Relaxed structures: I4/mmm Na2HgO2(001) on Fm-3m MgS(100)

9 cells of Na2HgO2(001) on 8 of MgS(100), with [100] along [001]; the film is strained by +3.1% and +3.1% in the plane and −0.6% along its normal. The learned potential PET-MAD placed the film on the substrate, for up to three pairs of terminations. DFT then relaxed up to 6 Å on each side of the interface, with the rest of the substrate held and the rest of the film rigid, and the same atoms of each slab alone.

The interface (27 Hg, 56 Mg, 54 Na, 54 O and 56 S atoms), relaxed in r2SCAN+rVV10:
247
Lattice="7.3259 7.3259 0 -7.3259 7.3259 0 0 0 50.4" pbc="T T F"
S -1.833 5.491 7.062
S 1.83 5.491 7.062
S -5.496 9.154 7.062
S -1.833 9.154 7.062
S 1.83 9.153 7.062
S 5.493 9.153 7.062
S -1.833 12.817 7.062
S 1.83 12.817 7.062
Mg -0.003 3.662 7.246
Mg 3.66 3.662 7.246
Mg -3.666 7.325 7.246
Mg -0.003 7.325 7.246
Mg 3.66 7.325 7.246
Mg 7.323 7.325 7.246
Mg -0.003 10.988 7.246
Mg 3.66 10.988 7.246
Mg -1.832 1.831 9.673
Mg 1.831 1.831 9.673
Mg -5.495 5.494 9.673
Mg -1.832 5.494 9.673
Mg 1.831 5.494 9.673
Mg 5.494 5.494 9.673
Mg -1.832 9.156 9.673
Mg 1.831 9.156 9.673
S -0.001 3.66 9.753
S -3.664 7.323 9.753
S -0.001 7.323 9.753
S 3.662 7.323 9.753
S -3.664 10.986 9.753
S -0.001 10.986 9.753
S 3.662 10.986 9.753
S -0.001 14.649 9.753
Mg 0 0 12.317
S -1.831 1.832 12.317
S 1.831 1.831 12.317
Mg -3.663 3.663 12.317
Mg 0 3.663 12.317
Mg 3.663 3.663 12.317
S -5.494 5.494 12.317
S -1.831 5.494 12.317
S 1.831 5.494 12.317
S 5.494 5.494 12.317
Mg -3.663 7.326 12.317
Mg 0 7.326 12.317
Mg 3.663 7.326 12.317
S -1.832 9.157 12.317
S 1.831 9.157 12.317
Mg 0 10.989 12.317
S 0 0 14.907
Mg -1.832 1.832 14.907
Mg 1.831 1.831 14.907
S -3.663 3.663 14.907
S 0 3.663 14.907
S 3.663 3.663 14.907
Mg -5.494 5.494 14.907
Mg -1.831 5.494 14.907
Mg 1.831 5.494 14.907
Mg 5.494 5.494 14.907
S -3.663 7.326 14.907
S 0 7.326 14.907
S 3.663 7.326 14.907
Mg -1.832 9.157 14.907
Mg 1.831 9.157 14.907
S 0 10.989 14.907
Mg 0 0 17.497
S -1.831 1.832 17.497
S 1.831 1.831 17.497
Mg -3.663 3.663 17.497
Mg 0 3.663 17.497
Mg 3.663 3.663 17.497
S -5.494 5.494 17.497
S -1.831 5.494 17.497
S 1.831 5.494 17.497
S 5.494 5.494 17.497
Mg -3.663 7.326 17.497
Mg 0 7.326 17.497
Mg 3.663 7.326 17.497
S -1.832 9.157 17.497
S 1.831 9.157 17.497
Mg 0 10.989 17.497
S 0.001 7.325 20.04
S -3.661 3.662 20.077
S 0.001 3.668 20.073
Mg -1.841 5.478 20.103
Mg 1.845 5.48 20.108
S -7.323 7.323 20.067
S -3.657 7.326 20.061
S 3.659 7.325 20.07
Mg -1.843 9.169 20.093
Mg 1.849 9.168 20.1
S -3.662 10.988 20.077
S 0.001 10.983 20.059
Mg -1.784 1.787 20.172
Mg 1.785 1.79 20.163
Mg -5.534 5.536 20.153
Mg 5.536 5.541 20.16
Mg -3.638 7.329 22.521
Mg -0.001 7.329 22.477
Mg 3.644 7.327 22.546
Mg -0.001 10.965 22.515
Mg -3.659 3.657 22.56
Mg 0.001 3.684 22.553
Mg -3.655 10.981 22.556
S -1.822 5.505 22.737
S 1.826 5.502 22.744
S -1.819 9.148 22.727
S 1.822 9.149 22.734
S -1.835 1.835 22.804
S -5.475 5.476 22.787
S -5.482 9.163 22.797
S -1.838 12.807 22.794
Mg 0.037 14.6 23.437
O 0.086 14.531 25.416
Na 0.122 2.378 25.56
Na -2.295 4.769 25.572
Na 2.505 4.772 25.575
Na 4.904 7.147 25.56
Na -4.702 7.151 25.571
Na -2.298 9.578 25.573
Na 2.513 9.575 25.572
Na 0.125 11.982 25.574
Na 0.12 7.152 25.665
O 0.108 4.724 25.898
O -2.332 7.171 25.914
O 2.555 7.17 25.902
O 0.111 9.61 25.915
O -4.787 9.591 25.972
O 5.011 9.593 25.981
O -2.309 12.067 25.968
O 2.537 12.069 25.957
Hg 0.087 14.515 27.461
Hg 0.102 4.703 27.879
Hg -2.345 7.165 27.891
Hg 2.564 7.166 27.882
Hg -4.771 9.603 27.939
Hg 0.104 9.611 27.892
Hg 4.987 9.604 27.946
Hg -2.336 12.038 27.936
Hg 2.554 12.039 27.928
O 0.099 14.484 29.434
O 0.102 4.709 29.854
O -2.34 7.152 29.867
O 2.545 7.153 29.858
O -4.787 9.589 29.913
O 0.102 9.595 29.868
O 4.99 9.59 29.92
O -2.335 12.042 29.91
O 2.538 12.043 29.902
Na 0.102 2.287 30.182
Na -2.34 4.712 30.228
Na 2.546 4.711 30.226
Na -4.763 7.154 30.179
Na 0.103 7.154 30.213
Na 4.969 7.155 30.181
Na -2.339 9.595 30.23
Na 2.545 9.596 30.229
Na 0.102 12.02 30.179
Na 0.103 4.712 32.147
Na -2.339 7.154 32.147
Na 2.545 7.154 32.147
Na -4.781 9.596 32.147
Na 0.103 9.596 32.147
Na 4.987 9.596 32.147
Na -2.339 12.038 32.147
Na 2.545 12.038 32.147
Na 0.103 14.48 32.147
O 0.103 2.269 32.504
O -2.339 4.711 32.504
O 2.545 4.711 32.504
O -4.781 7.153 32.504
O 0.103 7.153 32.504
O 4.987 7.153 32.504
O -2.339 9.595 32.504
O 2.545 9.595 32.504
O 0.103 12.037 32.504
Hg 0.1 2.267 34.496
Hg -2.342 4.709 34.496
Hg 2.542 4.709 34.496
Hg -4.783 7.151 34.496
Hg 0.1 7.151 34.496
Hg 4.984 7.151 34.496
Hg -2.342 9.593 34.496
Hg 2.542 9.593 34.496
Hg 0.1 12.035 34.496
O 0.103 2.269 36.489
O -2.339 4.711 36.489
O 2.545 4.711 36.489
O -4.781 7.153 36.489
O 0.103 7.153 36.489
O 4.987 7.153 36.489
O -2.339 9.595 36.489
O 2.545 9.595 36.489
O 0.103 12.037 36.489
Na 0.103 4.712 36.846
Na -2.338 7.154 36.846
Na 2.546 7.154 36.846
Na -4.78 9.595 36.846
Na 0.103 9.595 36.846
Na 4.987 9.595 36.846
Na -2.339 12.037 36.846
Na 2.546 12.037 36.846
Na 0.103 14.479 36.846
Na 0.103 2.27 38.763
Na -2.339 4.712 38.763
Na 2.545 4.712 38.763
Na -4.781 7.154 38.763
Na 0.103 7.154 38.763
Na 4.987 7.154 38.763
Na -2.339 9.596 38.763
Na 2.545 9.596 38.763
Na 0.103 12.038 38.763
O 0.1 4.71 39.113
O -2.342 7.152 39.113
O 2.542 7.152 39.113
O -4.784 9.594 39.113
O 0.1 9.594 39.113
O 4.984 9.594 39.113
O -2.342 12.036 39.113
O 2.542 12.036 39.113
O 0.1 14.478 39.113
Hg 0.104 4.709 41.093
Hg -2.338 7.151 41.093
Hg 2.546 7.151 41.093
Hg -4.78 9.593 41.093
Hg 0.104 9.593 41.093
Hg 4.988 9.593 41.093
Hg -2.338 12.035 41.093
Hg 2.546 12.035 41.093
Hg 0.104 14.477 41.093
O 0.115 4.712 43.082
O -2.327 7.154 43.082
O 2.557 7.154 43.082
O -4.769 9.596 43.082
O 0.115 9.596 43.082
O 4.999 9.596 43.082
O -2.327 12.038 43.082
O 2.557 12.038 43.082
O 0.115 14.48 43.082
Na 0.111 2.271 43.375
Na -2.331 4.713 43.375
Na 2.553 4.713 43.375
Na -4.772 7.155 43.375
Na 0.111 7.155 43.375
Na 4.995 7.155 43.375
Na -2.331 9.597 43.375
Na 2.553 9.597 43.375
Na 0.111 12.039 43.375

The strained slab of I4/mmm Na2HgO2(001) alone (27 Hg, 54 Na and 54 O atoms), relaxed in r2SCAN+rVV10:
135
Lattice="7.3259 7.3259 0 -7.3259 7.3259 0 0 0 32" pbc="T T F"
Na 0.116 2.274 7.116
Na -2.327 4.716 7.117
Na 2.558 4.716 7.117
Na -4.769 7.158 7.116
Na 0.115 7.157 7.117
Na 4.999 7.158 7.117
Na -2.327 9.599 7.117
Na 2.557 9.6 7.117
Na 0.115 12.042 7.117
O 0.118 4.716 7.414
O -2.325 7.157 7.414
O 2.56 7.158 7.414
O -4.767 9.599 7.414
O 0.117 9.599 7.414
O 5.001 9.601 7.414
O -2.325 12.042 7.415
O 2.558 12.041 7.415
O 0.117 14.484 7.414
Hg 0.11 4.711 9.394
Hg -2.332 7.153 9.394
Hg 2.552 7.153 9.394
Hg -4.774 9.595 9.394
Hg 0.11 9.595 9.394
Hg 4.994 9.595 9.394
Hg -2.332 12.037 9.394
Hg 2.552 12.037 9.394
Hg 0.11 14.479 9.394
O 0.102 4.706 11.369
O -2.339 7.149 11.369
O 2.544 7.148 11.369
O -4.782 9.59 11.369
O 0.103 9.59 11.369
O 4.986 9.59 11.369
O -2.339 12.032 11.369
O 2.545 12.033 11.369
O 0.102 14.474 11.369
Na 0.103 2.265 11.729
Na -2.339 4.707 11.729
Na 2.545 4.707 11.729
Na 0.103 7.149 11.729
Na 4.987 7.149 11.729
Na -4.78 7.15 11.729
Na -2.338 9.591 11.729
Na 2.545 9.591 11.729
Na 0.104 12.035 11.729
Na 0.104 4.707 13.652
Na -2.338 7.149 13.652
Na 2.546 7.149 13.652
Na -4.78 9.591 13.652
Na 0.104 9.591 13.652
Na 4.988 9.591 13.652
Na -2.338 12.033 13.652
Na 2.546 12.033 13.652
Na 0.104 14.475 13.652
O 0.104 2.265 14.009
O -2.338 4.707 14.009
O 2.546 4.707 14.009
O -4.78 7.149 14.009
O 0.104 7.149 14.009
O 4.988 7.149 14.009
O -2.338 9.591 14.009
O 2.546 9.591 14.009
O 0.104 12.033 14.009
Hg 0.101 2.263 16.002
Hg -2.341 4.705 16.002
Hg 2.543 4.705 16.002
Hg -4.783 7.147 16.002
Hg 0.101 7.147 16.002
Hg 4.985 7.147 16.002
Hg -2.341 9.589 16.002
Hg 2.543 9.589 16.002
Hg 0.101 12.031 16.002
O 0.104 2.265 17.994
O -2.338 4.707 17.994
O 2.546 4.707 17.994
O -4.78 7.149 17.994
O 0.104 7.149 17.994
O 4.988 7.149 17.994
O -2.338 9.591 17.994
O 2.546 9.591 17.994
O 0.104 12.033 17.994
Na 0.104 4.707 18.352
Na -2.338 7.149 18.352
Na 2.546 7.149 18.352
Na -4.78 9.591 18.352
Na 0.104 9.591 18.352
Na 4.988 9.591 18.352
Na -2.338 12.033 18.352
Na 2.546 12.033 18.352
Na 0.104 14.475 18.352
Na 0.104 2.265 20.269
Na -2.338 4.707 20.269
Na 2.546 4.707 20.269
Na -4.78 7.149 20.269
Na 0.104 7.149 20.269
Na 4.988 7.149 20.269
Na -2.338 9.591 20.269
Na 2.546 9.591 20.269
Na 0.104 12.033 20.269
O 0.101 4.706 20.619
O -2.341 7.148 20.619
O 2.543 7.148 20.619
O -4.783 9.59 20.619
O 0.101 9.59 20.619
O 4.985 9.59 20.619
O -2.341 12.032 20.619
O 2.543 12.032 20.619
O 0.101 14.474 20.619
Hg 0.104 4.705 22.599
Hg -2.338 7.147 22.599
Hg 2.546 7.147 22.599
Hg -4.78 9.589 22.599
Hg 0.104 9.588 22.599
Hg 4.988 9.588 22.599
Hg -2.338 12.031 22.599
Hg 2.546 12.03 22.599
Hg 0.104 14.473 22.599
O 0.115 4.707 24.587
O -2.327 7.149 24.587
O 2.557 7.149 24.587
O -4.769 9.591 24.587
O 0.115 9.591 24.587
O 4.999 9.591 24.587
O -2.327 12.033 24.587
O 2.557 12.033 24.587
O 0.115 14.475 24.587
Na 0.112 2.267 24.881
Na -2.33 4.709 24.881
Na 2.554 4.709 24.881
Na -4.772 7.151 24.881
Na 0.112 7.151 24.881
Na 4.996 7.151 24.881
Na -2.33 9.593 24.881
Na 2.554 9.593 24.881
Na 0.112 12.035 24.881
